Relaxed surfaces of Pd5ZnSe (P4/mmm)

Miller indices refer to the conventional cell with roughly a = 4.0 Å, c = 7.0 Å. A slab's termination, or an adsorbate's site, needn't be the most stable one. Unless it was free, the lattice is the bulk crystal's, which may come from another functional.

A (001) slab (20 Pd, 4 Se and 4 Zn atoms), relaxed in r2SCAN:
28
Lattice="5.5939 0 0 0 5.5939 0 0 0 28.2737" pbc="T T F"
Se 0 0 7.372
Pd 1.431 1.431 8.758
Pd 4.163 1.431 8.758
Pd 1.431 4.163 8.758
Pd 4.163 4.163 8.758
Pd 0 0 10.649
Zn 2.797 0 10.595
Zn 0 2.797 10.595
Pd 2.797 2.797 10.655
Pd 1.389 1.389 12.541
Pd 4.205 1.389 12.541
Pd 1.389 4.205 12.541
Pd 4.205 4.205 12.541
Se 2.797 2.797 14.096
Se 0 0 14.177
Pd 1.408 1.408 15.733
Pd 4.186 1.408 15.733
Pd 1.408 4.186 15.733
Pd 4.186 4.186 15.733
Pd 0 0 17.619
Pd 2.797 2.797 17.625
Zn 2.797 0 17.678
Zn 0 2.797 17.678
Pd 1.366 1.366 19.516
Pd 4.228 1.366 19.516
Pd 1.366 4.228 19.516
Pd 4.228 4.228 19.516
Se 2.797 2.797 20.902

A (112) slab (25 Pd, 5 Se and 5 Zn atoms), relaxed in r2SCAN:
35
Lattice="5.5939 0 0 0 8.9581 0 0 0 23.2002" pbc="T T F"
Se 2.797 1.101 7.091
Pd 1.397 3.25 7.232
Pd 4.196 3.25 7.232
Pd 0 5.53 7.326
Zn 2.797 5.519 7.385
Pd 1.451 7.88 7.419
Pd 4.143 7.88 7.419
Pd 1.41 1.371 9.26
Pd 4.184 1.371 9.26
Se 0 8.278 9.365
Zn 0 3.719 9.466
Pd 2.797 3.724 9.512
Pd 1.384 6.099 9.572
Pd 4.21 6.099 9.572
Pd 1.4 8.58 11.452
Pd 4.194 8.58 11.452
Pd 0 1.972 11.6
Zn 2.797 1.972 11.6
Se 2.797 6.451 11.6
Pd 1.4 4.322 11.748
Pd 4.194 4.322 11.748
Pd 1.384 6.803 13.628
Pd 4.21 6.803 13.628
Zn 0 0.224 13.735
Pd 2.797 0.22 13.688
Se 0 4.624 13.835
Pd 1.41 2.573 13.94
Pd 4.184 2.573 13.94
Pd 1.451 5.022 15.781
Pd 4.143 5.022 15.781
Zn 2.797 7.382 15.816
Pd 0 7.371 15.874
Pd 1.397 0.693 15.968
Pd 4.196 0.693 15.968
Se 2.797 2.843 16.109

A (100) slab (40 Pd, 8 Se and 8 Zn atoms), relaxed in r2SCAN:
56
Lattice="3.9555 0 0 0 13.9937 0 0 0 30.102" pbc="T T F"
Pd 0 5.432 7.253
Pd 0 8.561 7.253
Zn 1.978 6.997 7.436
Se 0 3.43 8.867
Se 0 10.564 8.867
Pd 1.978 1.933 9.196
Pd 1.978 5.026 9.192
Pd 1.978 8.967 9.192
Pd 1.978 12.061 9.196
Pd 0 0 9.254
Pd 0 6.997 9.417
Zn 1.978 0 11.107
Pd 0 1.914 11.121
Pd 0 4.924 11.101
Pd 0 9.07 11.101
Pd 0 12.08 11.121
Zn 1.978 6.997 11.156
Pd 0 6.997 12.982
Pd 0 0 13.099
Pd 1.978 1.885 13.106
Se 0 3.458 13.083
Pd 1.978 5.071 13.076
Pd 1.978 8.923 13.076
Se 0 10.536 13.083
Pd 1.978 12.109 13.106
Pd 0 5.127 15.023
Zn 1.978 6.997 14.998
Pd 0 8.866 15.023
Zn 1.978 0 15.104
Pd 0 1.869 15.079
Pd 0 12.124 15.079
Pd 1.978 1.926 17.026
Se 0 3.539 17.019
Pd 1.978 5.112 16.996
Pd 0 6.997 17.003
Pd 1.978 8.882 16.996
Se 0 10.455 17.019
Pd 1.978 12.068 17.026
Pd 0 0 17.12
Zn 1.978 0 18.946
Pd 0 2.073 19.001
Pd 0 5.083 18.981
Zn 1.978 6.997 18.995
Pd 0 8.911 18.981
Pd 0 11.921 19.001
Pd 0 0 20.685
Pd 0 6.997 20.848
Pd 1.978 1.97 20.91
Pd 1.978 5.064 20.906
Pd 1.978 8.93 20.906
Pd 1.978 12.023 20.91
Se 0 3.567 21.235
Se 0 10.427 21.235
Zn 1.978 0 22.666
Pd 0 1.564 22.849
Pd 0 12.429 22.849

A (101) slab (40 Pd, 8 Se and 8 Zn atoms), relaxed in r2SCAN:
56
Lattice="3.9555 0 0 0 16.075 0 0 0 28.0534" pbc="T T F"
Pd 0 0.078 7.388
Pd 0 13.612 7.993
Pd 0 5.785 8.147
Pd 1.978 1.756 8.25
Pd 1.978 9.771 8.43
Se 0 3.26 8.639
Se 0 11.208 8.65
Zn 1.978 15.178 8.926
Zn 1.978 7.102 9.031
Pd 1.978 12.549 9.595
Pd 1.978 4.49 9.662
Pd 0 8.564 9.754
Pd 0 0.774 9.912
Pd 0 14.159 10.639
Pd 0 6.047 10.796
Pd 0 11.488 11.235
Pd 0 3.419 11.318
Pd 1.978 7.745 11.625
Pd 1.978 15.801 11.59
Se 0 9.173 12.233
Se 0 1.136 12.323
Zn 1.978 13.142 12.268
Zn 1.978 5.092 12.38
Pd 1.978 10.563 13.004
Pd 1.978 2.511 13.108
Pd 0 14.809 13.248
Pd 0 6.809 13.361
Pd 0 12.176 13.99
Pd 0 4.15 14.064
Pd 0 9.517 14.692
Pd 0 1.517 14.805
Pd 1.978 13.816 14.946
Pd 1.978 5.763 15.049
Zn 1.978 11.235 15.673
Se 0 15.19 15.73
Zn 1.978 3.184 15.786
Se 0 7.153 15.82
Pd 1.978 8.582 16.429
Pd 1.978 0.525 16.464
Pd 0 12.907 16.736
Pd 0 4.838 16.818
Pd 0 10.279 17.257
Pd 0 2.167 17.415
Pd 0 15.552 18.142
Pd 0 7.762 18.3
Pd 1.978 11.836 18.391
Pd 1.978 3.777 18.458
Zn 1.978 9.225 19.022
Zn 1.978 1.149 19.128
Se 0 5.118 19.403
Se 0 13.066 19.414
Pd 1.978 6.555 19.624
Pd 1.978 14.57 19.803
Pd 0 10.541 19.907
Pd 0 2.715 20.06
Pd 0 0.173 20.665

A (113) slab (60 Pd, 12 Se and 12 Zn atoms), relaxed in r2SCAN:
84
Lattice="11.1878 0 0 2.797 10.9253 0 0 0 25.0274" pbc="T T F"
Se 11.19 2.654 7.15
Pd 4.204 4.508 7.696
Pd 6.966 4.488 7.689
Pd 1.426 4.568 7.661
Pd 9.75 4.551 7.659
Pd 2.814 6.747 8.135
Pd 8.357 6.719 8.144
Zn 5.592 6.669 8.226
Zn 11.177 6.694 8.196
Pd 9.811 8.941 8.68
Pd 4.264 8.985 8.717
Pd 6.941 8.977 8.721
Pd 12.525 8.953 8.685
Se 2.827 0.196 8.841
Se 8.348 0.163 8.779
Pd 1.401 2.207 9.195
Pd 9.777 2.187 9.178
Pd 4.215 2.233 9.275
Pd 6.973 2.218 9.269
Zn 2.808 4.457 9.924
Zn 8.371 4.45 9.919
Pd 5.592 4.45 9.973
Pd 11.182 4.429 9.958
Pd 12.599 6.755 10.443
Pd 4.169 6.781 10.469
Pd 7.006 6.784 10.477
Pd 9.772 6.759 10.452
Se 8.394 8.932 10.704
Se 2.792 8.953 10.68
Pd 1.412 0.076 10.988
Pd 4.184 0.07 10.998
Pd 7.006 0.06 10.968
Pd 9.77 0.067 10.958
Zn 5.594 2.309 11.648
Pd 8.402 2.32 11.649
Zn 11.184 2.295 11.61
Pd 2.785 2.328 11.659
Pd 9.797 4.6 12.249
Pd 1.39 4.601 12.257
Pd 4.194 4.604 12.271
Pd 6.984 4.602 12.265
Se 5.582 6.717 12.513
Se 11.2 6.726 12.514
Pd 4.203 8.842 12.77
Pd 6.985 8.843 12.778
Pd 9.797 8.841 12.763
Pd 12.588 8.839 12.756
Zn 2.801 0.223 13.417
Pd 5.583 0.197 13.379
Zn 8.39 0.208 13.379
Pd 11.2 0.19 13.368
Pd 1.385 2.442 14.04
Pd 9.8 2.447 14.03
Pd 4.215 2.45 14.069
Pd 6.979 2.458 14.06
Se 2.802 4.49 14.348
Se 8.388 4.511 14.323
Pd 4.182 6.687 14.585
Pd 7.01 6.684 14.576
Pd 9.776 6.659 14.55
Pd 12.613 6.662 14.559
Zn 2.786 8.986 15.103
Pd 5.6 9.014 15.069
Zn 8.411 8.992 15.108
Pd 11.19 8.993 15.054
Pd 1.396 0.311 15.833
Pd 4.207 0.33 15.849
Pd 7.011 0.3 15.759
Pd 9.769 0.284 15.752
Se 11.157 2.322 16.186
Se 5.637 2.355 16.249
Pd 1.33 4.458 16.31
Pd 4.257 4.49 16.342
Pd 6.971 4.502 16.347
Pd 9.841 4.466 16.307
Zn 5.605 6.749 16.831
Zn 11.19 6.774 16.801
Pd 2.78 6.696 16.893
Pd 8.425 6.724 16.884
Pd 12.578 8.935 17.332
Pd 9.815 8.955 17.339
Pd 4.168 8.875 17.366
Pd 7.032 8.892 17.368
Se 5.591 10.789 17.878

A (223) slab (45 Pd, 9 Se and 9 Zn atoms), relaxed in r2SCAN with the first 21 atoms held:
63
Lattice="5.5939 0 0 2.797 16.3165 0 0 0 24.6998" pbc="T T F"
Pd 1.398 6.907 10.738
Pd 4.195 6.907 10.738
Pd 2.797 4.562 10.963
Zn 5.594 4.562 10.963
Pd 1.398 2.218 11.188
Pd 4.195 2.218 11.188
Se 5.594 0.124 11.563
Pd 4.195 14.346 11.938
Pd 6.992 14.346 11.938
Zn 2.797 12.002 12.163
Pd 5.594 12.002 12.163
Pd 4.195 9.657 12.388
Pd 6.992 9.657 12.388
Se 2.797 7.563 12.762
Pd 1.398 5.468 13.137
Pd 4.195 5.468 13.137
Zn 2.797 3.124 13.362
Pd 5.594 3.124 13.362
Pd 1.398 0.78 13.587
Pd 4.195 0.78 13.587
Se 5.594 15.002 13.962
Pd 1.323 0.843 7.273
Pd 4.271 0.843 7.273
Zn 2.797 14.869 7.53
Pd 5.594 14.867 7.487
Pd 4.202 12.602 7.653
Pd 6.986 12.602 7.653
Se 2.797 10.488 7.824
Pd 1.445 8.408 8.419
Pd 4.149 8.408 8.419
Pd 5.594 6.057 8.596
Zn 2.797 6.039 8.652
Pd 1.366 3.755 8.788
Pd 4.228 3.755 8.788
Se 2.797 1.745 9.001
Pd 4.213 15.837 9.626
Pd 6.975 15.837 9.626
Pd 2.797 13.439 9.826
Zn 5.594 13.438 9.791
Pd 4.181 11.069 9.95
Pd 7.006 11.069 9.95
Se 5.594 9.051 10.332
Pd 4.186 12.956 14.379
Pd 7.001 12.956 14.379
Pd 2.797 10.577 14.494
Zn 5.594 10.594 14.531
Pd 4.21 8.197 14.726
Pd 6.977 8.197 14.726
Se 5.594 6.038 15.184
Pd 1.396 3.972 15.596
Pd 4.197 3.972 15.596
Zn 5.594 1.642 15.67
Pd 2.797 1.668 15.736
Pd 4.156 15.607 15.899
Pd 7.032 15.607 15.899
Se 2.797 13.522 16.478
Pd 4.199 11.38 16.668
Pd 6.989 11.38 16.668
Zn 2.797 9.095 16.811
Pd 5.594 9.093 16.858
Pd 1.442 6.746 17.062
Pd 4.152 6.746 17.062
Se 2.797 4.697 17.518

A (213) slab (80 Pd, 16 Se and 16 Zn atoms), relaxed in r2SCAN with the first 38 atoms held:
112
Lattice="8.9581 0 0 3.4931 17.3412 0 0 0 25.5553" pbc="T T F"
Pd 5.846 2.431 10.928
Pd 7.593 11.102 10.928
Pd 1.14 2.477 11.104
Pd 2.886 11.148 11.104
Pd 3.493 1.101 11.368
Pd 5.24 9.771 11.368
Pd 7.593 8.395 11.633
Pd 9.339 17.066 11.633
Pd 2.886 8.441 11.809
Pd 4.633 17.112 11.809
Zn 5.24 7.065 12.073
Se 9.719 7.065 12.073
Zn 6.986 15.735 12.073
Se 11.465 15.735 12.073
Pd 7.593 5.688 12.337
Pd 9.339 14.359 12.337
Pd 2.886 5.734 12.513
Pd 4.633 14.405 12.513
Pd 5.24 4.358 12.778
Pd 6.986 13.029 12.778
Pd 7.593 2.982 13.042
Pd 9.339 11.652 13.042
Pd 2.886 3.028 13.218
Pd 4.633 11.698 13.218
Se 0.761 1.651 13.482
Zn 5.24 1.651 13.482
Se 2.507 10.322 13.482
Zn 6.986 10.322 13.482
Pd 7.593 0.275 13.747
Pd 9.339 8.946 13.747
Pd 2.886 0.321 13.923
Pd 4.633 8.991 13.923
Pd 6.986 7.615 14.187
Pd 8.733 16.286 14.187
Pd 9.339 6.239 14.451
Pd 11.086 14.909 14.451
Pd 4.633 6.285 14.627
Pd 6.38 14.955 14.627
Pd 3.476 17.209 7.349
Pd 5.748 15.932 7.503
Pd 3.688 7.345 7.625
Se 6.006 5.978 7.728
Se 7.895 14.627 7.716
Pd 10.057 15.947 7.799
Pd 8.221 7.179 7.926
Zn 1.593 5.871 7.981
Zn 3.465 14.622 8.009
Pd 3.927 4.618 8.201
Pd 5.772 13.258 8.196
Pd 8.211 4.579 8.348
Pd 10.057 13.337 8.367
Pd 1.659 3.251 8.591
Pd 3.481 11.948 8.608
Pd 3.997 1.947 8.854
Pd 5.812 10.602 8.857
Se 6.115 0.638 9.131
Pd 8.296 1.859 9.064
Pd 10.071 10.583 9.065
Zn 1.749 0.558 9.247
Se 7.944 9.251 9.179
Zn 3.528 9.309 9.284
Pd 5.812 7.862 9.438
Pd 7.601 16.53 9.466
Pd 10.237 7.93 9.578
Pd 11.792 16.561 9.807
Pd 5.253 15.192 10.031
Pd 3.523 6.49 10.088
Pd 5.884 5.146 10.167
Pd 7.636 13.836 10.172
Pd 1.096 5.198 10.434
Pd 2.872 13.836 10.463
Se 7.926 3.783 10.65
Se 9.678 12.465 10.642
Zn 3.495 3.811 10.689
Zn 5.26 12.485 10.685
Se 2.548 4.921 14.913
Zn 6.966 4.902 14.87
Se 4.3 13.603 14.906
Zn 8.731 13.575 14.866
Pd 9.354 3.551 15.092
Pd 11.13 12.189 15.121
Pd 4.59 3.551 15.383
Pd 6.342 12.24 15.388
Pd 6.973 2.195 15.524
Pd 8.703 10.896 15.468
Pd 0.434 0.825 15.748
Pd 1.989 9.457 15.977
Pd 4.625 0.857 16.089
Pd 6.414 9.524 16.117
Zn 8.698 8.078 16.271
Zn 10.477 16.829 16.308
Se 4.282 8.136 16.376
Se 6.111 16.748 16.425
Pd 2.155 6.804 16.49
Pd 3.93 15.528 16.491
Pd 6.414 6.784 16.699
Pd 8.229 15.439 16.702
Pd 8.745 5.439 16.947
Pd 10.567 14.136 16.965
Pd 2.168 4.049 17.189
Pd 4.015 12.808 17.208
Pd 6.454 4.129 17.359
Pd 8.299 12.769 17.354
Zn 8.761 2.764 17.546
Pd 4.004 10.207 17.629
Zn 10.633 11.516 17.574
Pd 2.169 1.44 17.756
Se 4.331 2.76 17.839
Se 6.22 11.409 17.827
Pd 8.538 10.041 17.93
Pd 6.478 1.454 18.052
Pd 8.75 0.178 18.207

A (213) slab (40 Pd, 8 Se and 8 Zn atoms), relaxed in r2SCAN with the first 21 atoms held:
56
Lattice="8.8447 0 0 -1.7689 8.7817 0 0 0 25.2909" pbc="T T F"
Zn 4.422 2.672 10.664
Se 3.538 7.063 10.664
Pd 5.307 5.251 10.928
Pd 6.191 0.628 11.104
Pd 7.076 3.207 11.368
Pd -0.884 5.786 11.633
Pd 0 1.163 11.809
Zn 0.884 3.741 12.073
Se 0 8.132 12.073
Pd 1.769 6.32 12.337
Pd 2.653 1.697 12.513
Pd 3.538 4.276 12.778
Pd 4.422 6.855 13.042
Pd 5.307 2.232 13.218
Se 7.076 0.42 13.482
Zn 6.191 4.81 13.482
Pd 7.076 7.389 13.747
Pd 7.96 2.766 13.923
Pd 0 5.345 14.187
Pd 0.884 7.924 14.451
Pd 1.769 3.301 14.627
Pd 0.119 0.011 7.346
Pd 0.931 2.489 7.505
Se 1.796 4.848 7.734
Pd 0.067 6.711 7.805
Zn 2.661 0.501 7.999
Pd 3.557 3.011 8.197
Pd 2.632 7.216 8.364
Pd 5.315 1.023 8.585
Pd 6.162 3.553 8.846
Pd 5.338 7.77 9.041
Se 6.998 5.89 9.136
Zn 7.944 1.605 9.244
Pd -0.016 4.199 9.467
Pd -0.902 8.291 9.807
Pd 1.75 2.154 10.032
Pd 2.63 4.755 10.175
Pd 3.546 0.097 10.441
Se 3.513 1.528 14.897
Zn 2.661 5.87 14.869
Pd 3.543 8.498 15.111
Pd 4.444 3.792 15.391
Pd 5.287 6.373 15.469
Pd 8.002 0.083 15.969
Pd 7.089 4.407 16.124
Zn -0.802 6.934 16.266
Se 0.018 2.609 16.38
Pd 1.711 0.776 16.461
Pd 0.94 4.965 16.696
Pd 1.768 7.534 16.948
Pd 4.353 1.391 17.195
Pd 3.541 5.582 17.36
Pd 6.901 1.901 17.645
Zn 4.298 8.135 17.571
Se 5.288 3.834 17.838
Pd 6.16 6.383 17.935

A (001) slab (10 Pd, 2 Se and 2 Zn atoms), relaxed in r2SCAN with the first 7 atoms held:
14
Lattice="3.9555 0 0 0 3.9555 0 0 0 26.67" pbc="T T F"
Pd 0 0 10.638
Zn 1.978 1.978 10.638
Pd 1.978 0 12.533
Pd 0 1.978 12.533
Se 0 0 14.137
Pd 1.978 0 15.74
Pd 0 1.978 15.74
Se 0 0 7.267
Pd 1.978 0 8.742
Pd 0 1.978 8.742
Pd 0 0 17.616
Zn 1.978 1.978 17.67
Pd 1.978 0 19.468
Pd 0 1.978 19.468

A (211) slab (60 Pd, 12 Se and 12 Zn atoms), relaxed in r2SCAN:
84
Lattice="8.9581 0 0 -1.5213 14.2513 0 0 0 24.5699" pbc="T T F"
Se 4.664 12.331 7.227
Pd 1.708 0.217 7.619
Zn 5.584 4.966 7.551
Pd 5.713 7.454 7.738
Pd 1.367 7.496 7.943
Pd 6.348 0.377 8.038
Se 3.974 1.209 8.059
Pd 7.126 3.011 8.154
Pd 2.03 10.194 8.173
Pd 6.834 12.788 8.433
Pd 2.581 12.919 8.414
Pd 7.859 5.642 8.477
Pd 3.353 5.784 8.462
Se 8.052 8.146 8.552
Zn 8.772 1.07 9.039
Zn 3.66 8.292 9.025
Pd 0.526 3.62 9.221
Pd 4.39 10.86 9.183
Pd -0.419 10.534 9.321
Pd 4.751 3.366 9.371
Pd 2.331 1.615 9.949
Pd 0.243 13.157 9.87
Pd 5.574 6.059 10.018
Pd 6.067 8.809 10.132
Se 2.66 4.169 10.321
Pd 1.35 8.708 10.308
Pd 6.544 1.588 10.373
Se 6.492 11.268 10.432
Zn 1.992 11.31 10.574
Zn 7.194 4.123 10.656
Pd 7.955 6.999 10.892
Pd 2.618 14.05 10.884
Pd 3.114 6.593 11.116
Pd 6.806 13.696 11.109
Pd 0.049 2.107 11.545
Pd 3.749 9.314 11.497
Pd 0.588 4.86 11.668
Pd 4.317 11.983 11.719
Pd -0.417 11.652 11.949
Pd 4.751 4.553 12.073
Zn 1.766 0.174 12.227
Se 6.17 0.171 12.286
Se 1.041 7.328 12.284
Zn 5.446 7.325 12.343
Pd 2.46 2.945 12.497
Pd 6.107 10.098 12.621
Pd 6.623 2.639 12.902
Pd 1.373 9.767 12.851
Pd 7.163 5.392 13.025
Pd 1.941 12.436 13.073
Pd 4.097 0.906 13.454
Pd 7.843 8.054 13.461
Pd 8.214 0.499 13.678
Pd 3.072 7.7 13.686
Zn 0.017 3.376 13.914
Zn 3.698 10.44 13.996
Se -0.802 10.482 14.138
Se 4.552 3.329 14.248
Pd 0.668 5.911 14.197
Pd 4.34 13.041 14.262
Pd -0.377 12.941 14.438
Pd 1.638 1.439 14.552
Pd 4.88 5.883 14.621
Pd 5.447 8.592 14.7
Pd 2.461 4.132 15.199
Pd 6.109 11.216 15.248
Pd 6.686 3.879 15.349
Pd 1.3 10.89 15.387
Zn 7.397 6.429 15.531
Zn 2.03 13.458 15.545
Se 6.596 13.604 16.018
Pd 3.858 1.715 16.108
Pd 8.311 1.856 16.093
Pd 7.814 8.962 16.137
Pd 3.109 8.83 16.156
Pd 0.086 4.488 16.416
Pd 3.661 11.555 16.397
Se 3.237 6.289 16.511
Pd 0.864 7.122 16.532
Pd 5.844 0.003 16.627
Pd 1.498 0.044 16.832
Zn 1.627 2.533 17.019
Pd 5.504 7.282 16.951
Se 1.027 9.419 17.342

A (110) slab (40 Pd, 8 Se and 8 Zn atoms), relaxed in r2SCAN:
56
Lattice="6.9968 0 0 0 11.1878 0 0 0 25.4678" pbc="T T F"
Se 3.498 0.053 7.333
Zn 0 8.846 7.523
Pd 0 0.137 7.771
Pd 1.355 4.226 8.345
Pd 5.642 4.226 8.345
Pd 1.401 6.91 8.344
Pd 5.595 6.91 8.344
Pd 2.057 9.78 8.741
Pd 4.94 9.78 8.741
Pd 2.088 1.427 8.804
Pd 4.909 1.427 8.804
Se 3.498 3.421 9.19
Se 3.498 7.81 9.266
Zn 0 5.575 10.049
Pd 0 2.606 10.073
Pd 0 8.481 10.121
Zn 0 11.141 10.27
Pd 2.01 4.144 11.125
Pd 4.987 4.144 11.125
Pd 2.02 6.986 11.171
Pd 4.977 6.986 11.171
Pd 1.957 1.382 11.512
Pd 5.04 1.382 11.512
Pd 1.963 9.716 11.528
Pd 5.034 9.716 11.528
Se 3.498 5.546 12.638
Pd 0 5.551 12.558
Zn 0 2.766 12.703
Zn 0 8.36 12.764
Se 3.498 11.14 12.829
Pd 0 11.145 12.909
Pd 1.963 4.122 13.939
Pd 5.034 4.122 13.939
Pd 1.957 6.976 13.956
Pd 5.04 6.976 13.956
Pd 2.02 1.392 14.297
Pd 4.977 1.392 14.297
Pd 2.01 9.738 14.343
Pd 4.987 9.738 14.343
Zn 0 5.548 15.198
Pd 0 2.887 15.347
Pd 0 8.199 15.395
Zn 0 11.169 15.418
Se 3.498 2.216 16.201
Se 3.498 9.015 16.278
Pd 2.057 4.187 16.726
Pd 4.94 4.187 16.726
Pd 2.088 7.021 16.664
Pd 4.909 7.021 16.664
Pd 1.401 1.316 17.124
Pd 5.595 1.316 17.124
Pd 1.355 9.82 17.123
Pd 5.642 9.82 17.123
Pd 0 5.731 17.697
Zn 0 3.252 17.945
Se 3.498 5.647 18.135

A (113) slab (30 Pd, 6 Se and 6 Zn atoms), relaxed in r2SCAN with the first 17 atoms held:
42
Lattice="5.5939 0 0 2.797 10.9253 0 0 0 24.6914" pbc="T T F"
Pd 4.195 6.768 10.386
Pd 6.992 6.768 10.386
Se 2.797 8.87 10.722
Pd 1.398 0.045 11.059
Pd 4.195 0.045 11.059
Pd 2.797 2.333 11.618
Zn 5.594 2.333 11.618
Pd 1.398 4.62 12.178
Pd 4.195 4.62 12.178
Se 5.594 6.721 12.514
Pd 4.195 8.823 12.85
Pd 6.992 8.823 12.85
Zn 2.797 0.185 13.409
Pd 5.594 0.185 13.409
Pd 1.398 2.472 13.969
Pd 4.195 2.472 13.969
Se 2.797 4.573 14.305
Se 5.594 2.591 7.161
Pd 1.421 4.529 7.622
Pd 4.173 4.529 7.622
Pd 2.797 6.745 8.079
Zn 5.594 6.699 8.126
Pd 4.248 8.963 8.707
Pd 6.939 8.963 8.707
Se 2.797 0.138 8.917
Pd 1.395 2.175 9.208
Pd 4.199 2.175 9.208
Zn 2.797 4.449 9.872
Pd 5.594 4.438 9.905
Pd 4.186 6.675 14.575
Pd 7.002 6.675 14.575
Pd 5.594 9.014 15.127
Zn 2.797 9.011 15.186
Pd 1.413 0.341 15.779
Pd 4.181 0.341 15.779
Se 5.594 2.395 16.15
Pd 1.361 4.523 16.334
Pd 4.233 4.523 16.334
Zn 5.594 6.818 16.83
Pd 2.797 6.785 16.89
Pd 4.207 8.992 17.399
Pd 6.981 8.992 17.399
